Relaxed structures: Fm-3m KCl(110) on Pnma SrGd2O4(001)

4 cells of KCl(110) on 3 of SrGd2O4(001), with [1-11] along [010]; the film is strained by −1.3% and −4.2% in the plane and +2.5% along its normal. The learned potential PET-MAD placed the film on the substrate, for up to three pairs of terminations. DFT then relaxed up to 6 Å on each side of the interface, with the rest of the substrate held and the rest of the film rigid, and the same atoms of each slab alone.

The interface (36 Cl, 48 Gd, 36 K, 96 O and 24 Sr atoms), relaxed in r2SCAN+rVV10:
240
Lattice="-10.3514 0 0 -3.4505 -10.0542 0 0 0 56" pbc="T T F"
O -9.487 -4.756 6.548
O -6.037 -4.756 6.548
O -2.586 -4.756 6.548
O -11.213 -7.879 7.177
O -7.763 -7.879 7.177
O -4.312 -7.879 7.177
Sr -9.488 -2.558 7.307
Sr -6.038 -2.558 7.307
Sr -2.587 -2.558 7.307
Gd -11.213 -5.678 7.473
Gd -7.763 -5.678 7.473
Gd -4.312 -5.678 7.473
Gd -12.939 -9.071 7.673
Gd -9.488 -9.071 7.673
Gd -6.038 -9.071 7.673
O -7.764 -0.697 7.769
O -4.313 -0.697 7.769
O -0.863 -0.697 7.769
O -11.213 -3.575 8.791
O -7.763 -3.575 8.791
O -4.313 -3.575 8.791
O -9.489 -6.241 9.158
O -6.039 -6.241 9.158
O -2.589 -6.241 9.158
O -12.939 -9.345 9.808
O -9.489 -9.345 9.808
O -6.038 -9.345 9.808
Gd -9.489 -4.276 10.239
Gd -6.038 -4.276 10.239
Gd -2.588 -4.276 10.239
Gd -7.763 -0.832 10.194
Gd -4.313 -0.832 10.194
Gd -0.862 -0.832 10.194
Sr -11.215 -7.463 10.574
Sr -7.764 -7.463 10.574
Sr -4.314 -7.463 10.574
O -9.489 -2.099 11.002
O -6.038 -2.099 11.002
O -2.588 -2.099 11.002
O -11.214 -4.92 11.439
O -7.763 -4.92 11.439
O -4.313 -4.92 11.439
O -11.214 -9.947 12.237
O -7.763 -9.947 12.237
O -4.313 -9.947 12.237
O -9.489 -7.181 12.682
O -6.038 -7.181 12.682
O -2.588 -7.181 12.682
Sr -7.763 -2.513 13.043
Sr -4.313 -2.513 13.043
Sr -0.863 -2.513 13.043
Gd -12.939 -9.307 13.485
Gd -9.489 -9.307 13.485
Gd -6.038 -9.307 13.485
Gd -11.214 -5.859 13.507
Gd -7.763 -5.859 13.507
Gd -4.313 -5.859 13.507
O -9.489 -4.299 13.882
O -6.038 -4.299 13.882
O -2.588 -4.299 13.882
O -9.489 -1.311 14.617
O -6.038 -1.311 14.617
O -2.588 -1.311 14.617
O -11.214 -8.743 15.049
O -7.763 -8.743 15.049
O -4.313 -8.743 15.049
O -11.214 -5.755 15.784
O -7.763 -5.755 15.784
O -4.313 -5.755 15.784
Gd -9.489 -4.195 16.159
Gd -6.038 -4.195 16.159
Gd -2.588 -4.195 16.159
Gd -7.763 -0.748 16.181
Gd -4.313 -0.748 16.181
Gd -0.863 -0.748 16.181
Sr -9.489 -7.541 16.623
Sr -6.038 -7.541 16.623
Sr -2.588 -7.541 16.623
O -11.214 -2.873 16.984
O -7.763 -2.873 16.984
O -4.313 -2.873 16.984
O -9.489 -0.107 17.43
O -6.038 -0.107 17.43
O -2.588 -0.107 17.43
O -9.489 -5.135 18.227
O -6.038 -5.135 18.227
O -2.588 -5.135 18.227
O -11.214 -7.9 18.672
O -7.763 -7.9 18.672
O -4.313 -7.9 18.672
Sr -9.489 -2.514 19.033
Sr -6.038 -2.514 19.033
Sr -2.588 -2.514 19.033
Gd -12.939 -9.222 19.497
Gd -9.489 -9.222 19.497
Gd -6.038 -9.222 19.497
Gd -11.214 -5.775 19.475
Gd -7.763 -5.775 19.475
Gd -4.313 -5.775 19.475
O -7.763 -0.728 19.872
O -4.313 -0.728 19.872
O -0.863 -0.728 19.872
O -11.214 -3.716 20.607
O -7.763 -3.716 20.607
O -4.313 -3.716 20.607
O -9.489 -6.338 21.04
O -6.038 -6.338 21.04
O -2.588 -6.338 21.04
O -12.939 -9.326 21.774
O -9.489 -9.326 21.774
O -6.038 -9.326 21.774
Gd -7.764 -0.832 22.15
Gd -4.313 -0.832 22.15
Gd -0.863 -0.832 22.15
Gd -9.489 -4.28 22.171
Gd -6.038 -4.28 22.171
Gd -2.588 -4.28 22.171
Sr -11.214 -7.54 22.614
Sr -7.763 -7.54 22.614
Sr -4.313 -7.54 22.614
O -9.489 -2.154 22.974
O -6.038 -2.154 22.974
O -2.588 -2.154 22.974
O -11.214 -4.92 23.42
O -7.763 -4.92 23.42
O -4.313 -4.92 23.42
O -11.233 -9.906 24.169
O -7.754 -9.91 24.176
O -4.311 -9.911 24.17
O -9.488 -7.124 24.603
O -2.599 -7.154 24.68
O -6.022 -7.131 24.667
Sr -7.738 -2.486 25.001
Sr -0.872 -2.472 25.013
Sr -4.32 -2.479 25.12
Gd -12.956 -9.329 25.428
Gd -9.492 -9.265 25.389
Gd -6.025 -9.308 25.423
Gd -11.202 -5.879 25.475
Gd -7.762 -5.87 25.49
Gd -4.32 -5.854 25.502
O -9.483 -4.253 25.766
O -2.585 -4.298 25.88
O -6.027 -4.311 25.969
O -6.072 -1.195 26.491
O -2.532 -1.242 26.536
O -9.494 -1.325 26.568
O -4.317 -8.656 26.94
O -11.207 -8.646 26.922
O -7.793 -8.619 26.912
O -11.143 -5.705 27.802
O -7.835 -5.699 27.803
Gd -9.458 -3.999 27.916
O -4.274 -5.776 28.028
Gd -2.571 -4.094 28.05
Gd -7.761 -0.678 28.105
Gd -4.335 -0.657 28.11
Gd -6.039 -4.126 28.223
O -4.31 -2.838 28.334
Gd -0.892 -0.713 28.297
Sr -12.903 -7.638 28.381
Sr -6.11 -7.564 28.39
Sr -9.519 -7.569 28.586
O -11.19 -2.926 28.77
O -7.758 -2.835 28.761
O -12.915 -9.879 29.225
O -6.097 -9.757 29.199
O -9.48 -9.952 29.317
Cl -11.549 -7.053 30.885
Cl -7.812 -6.767 30.91
K -7.317 -1.546 31.212
Cl -5.512 -4.059 31.275
K -10.695 -4.138 31.376
K -7.37 -9.675 31.462
K -4.064 -6.591 31.709
Cl -2.041 -1.855 31.83
K -7.201 -5.453 33.606
Cl -8.944 -2.972 33.64
K -10.722 -7.856 33.705
Cl -5.571 -8.079 33.803
K -3.967 -2.936 33.756
K -0.4 -0.521 33.821
Cl -5.774 -0.422 33.758
Cl -2.212 -5.426 33.868
Cl -9.007 -6.684 35.935
K -7.364 -9.259 35.983
Cl -12.454 -9.224 35.96
K -3.886 -6.745 36.046
K -10.757 -4.181 35.968
Cl -5.624 -4.244 36.01
K -7.341 -1.734 36.004
Cl -2.165 -1.696 36.047
K -10.778 -7.988 38.258
Cl -5.602 -7.988 38.258
K -7.328 -5.474 38.258
Cl -2.152 -5.474 38.258
Cl -9.053 -2.961 38.258
K -3.877 -2.961 38.258
Cl -5.602 -0.447 38.258
K -0.427 -0.447 38.258
Cl -12.503 -9.245 40.52
K -7.328 -9.245 40.52
Cl -9.053 -6.731 40.52
K -3.877 -6.731 40.52
K -10.778 -4.218 40.52
Cl -5.602 -4.218 40.52
K -7.328 -1.704 40.52
Cl -2.152 -1.704 40.52
K -10.778 -7.988 42.781
Cl -5.602 -7.988 42.781
K -7.328 -5.474 42.781
Cl -2.152 -5.474 42.781
Cl -9.053 -2.961 42.781
K -3.877 -2.961 42.781
Cl -5.602 -0.447 42.781
K -0.427 -0.447 42.781
Cl -12.503 -9.245 45.042
K -7.328 -9.245 45.042
Cl -9.053 -6.731 45.042
K -3.877 -6.731 45.042
K -10.778 -4.218 45.042
Cl -5.602 -4.218 45.042
K -7.328 -1.704 45.042
Cl -2.152 -1.704 45.042
K -10.772 -7.986 47.33
Cl -5.603 -7.99 47.321
K -7.322 -5.473 47.33
Cl -2.152 -5.477 47.321
Cl -9.053 -2.963 47.321
K -3.871 -2.959 47.33
Cl -5.603 -0.45 47.321
K -0.42 -0.446 47.33
K -7.332 -9.251 49.479
Cl -12.492 -9.241 49.534
Cl -9.042 -6.727 49.534
K -3.882 -6.738 49.479
K -10.783 -4.224 49.479
Cl -5.591 -4.214 49.534
K -7.332 -1.711 49.479
Cl -2.141 -1.7 49.534

The strained slab of Fm-3m KCl(110) alone (36 Cl and 36 K atoms), relaxed in r2SCAN+rVV10:
72
Lattice="-10.3514 0 0 -3.4505 -10.0542 0 0 0 32" pbc="T T F"
Cl -12.489 -9.273 6.984
Cl -9.047 -6.751 6.986
Cl -5.591 -4.242 6.99
Cl -2.147 -1.724 6.985
K -7.332 -9.271 7.061
K -3.872 -6.765 7.057
K -10.776 -4.239 7.056
K -7.319 -1.731 7.051
K -10.769 -8.015 9.189
Cl -5.597 -8.015 9.227
K -7.323 -5.499 9.188
Cl -2.147 -5.501 9.226
Cl -9.048 -2.985 9.222
K -3.865 -2.99 9.19
Cl -5.598 -0.475 9.225
K -0.42 -0.475 9.184
Cl -12.502 -9.265 11.48
K -7.313 -9.282 11.499
Cl -9.044 -6.764 11.481
K -3.874 -6.753 11.504
K -10.763 -4.252 11.503
Cl -5.601 -4.233 11.478
K -7.327 -1.721 11.502
Cl -2.139 -1.735 11.482
K -10.773 -8.013 13.74
Cl -5.597 -8.013 13.74
K -7.322 -5.499 13.74
Cl -2.147 -5.499 13.74
Cl -9.048 -2.986 13.74
K -3.872 -2.986 13.74
Cl -5.597 -0.472 13.74
K -0.421 -0.472 13.74
Cl -12.498 -9.27 16.002
K -7.322 -9.27 16.002
Cl -9.048 -6.756 16.002
K -3.872 -6.756 16.002
K -10.773 -4.242 16.002
Cl -5.597 -4.242 16.002
K -7.322 -1.729 16.002
Cl -2.147 -1.729 16.002
K -10.773 -8.013 18.263
Cl -5.597 -8.013 18.263
K -7.322 -5.499 18.263
Cl -2.147 -5.499 18.263
Cl -9.048 -2.986 18.263
K -3.872 -2.986 18.263
Cl -5.597 -0.472 18.263
K -0.421 -0.472 18.263
Cl -12.498 -9.27 20.524
K -7.322 -9.27 20.524
Cl -9.048 -6.756 20.524
K -3.872 -6.756 20.524
K -10.773 -4.242 20.524
Cl -5.597 -4.242 20.524
K -7.322 -1.729 20.524
Cl -2.147 -1.729 20.524
K -10.767 -8.011 22.811
Cl -5.598 -8.015 22.803
K -7.316 -5.497 22.811
Cl -2.147 -5.501 22.803
Cl -9.048 -2.988 22.803
K -3.866 -2.984 22.811
Cl -5.598 -0.474 22.803
K -0.415 -0.47 22.811
Cl -12.487 -9.266 25.016
K -7.327 -9.276 24.961
Cl -9.037 -6.752 25.016
K -3.876 -6.762 24.961
K -10.777 -4.249 24.961
Cl -5.586 -4.239 25.016
K -7.327 -1.735 24.961
Cl -2.136 -1.725 25.016
